Relaxed structures from a DFT study of gaseous BH3(NCMe); name: (acetonitrile)trihydridoboron

They can include metastable forms and fragments. An ion may have rearranged or come apart. Learned potentials proposed many of the starting structures.

The neutral form of BH3(NCMe) (1 B, 2 C, 6 H and 1 N atoms, singlet), relaxed in ωB97X-D3(BJ):
10
pbc="F F F"
B -0.692 -1.746 0.984
H 0.305 -2.258 1.44
H -1.222 -2.401 0.114
H -1.461 -1.341 1.826
C 0.673 1.697 -0.956
C 0.197 0.498 -0.281
N -0.175 -0.441 0.248
H 0.413 1.646 -2.014
H 0.205 2.576 -0.51
H 1.756 1.77 -0.851

The cation of BH3(NCMe) (1 B, 2 C, 6 H and 1 N atoms, charge +1, doublet), relaxed in ωB97X-D3(BJ):
10
pbc="F F F"
B -0.58 -1.292 1.393
H 0.425 -1.871 1.928
H -0.116 -2.457 1.156
H -1.583 -1.159 1.995
C 0.42 1.473 -1.418
C 0.097 0.472 -0.427
N -0.157 -0.321 0.358
H 0.126 1.103 -2.404
H -0.128 2.39 -1.185
H 1.496 1.662 -1.396

The anion of BH3(NCMe) (1 B, 2 C, 6 H and 1 N atoms, charge -1, doublet), relaxed in ωB97X-D3(BJ):
10
pbc="F F F"
B -0.633 -1.685 0.886
H 0.323 -2.404 1.182
H -1.351 -2.243 0.052
H -1.277 -1.424 1.904
C 0.642 1.685 -0.868
C -0.081 0.363 -0.673
N -0.075 -0.347 0.307
H 1.317 1.616 -1.726
H -0.083 2.474 -1.09
H 1.219 1.964 0.026
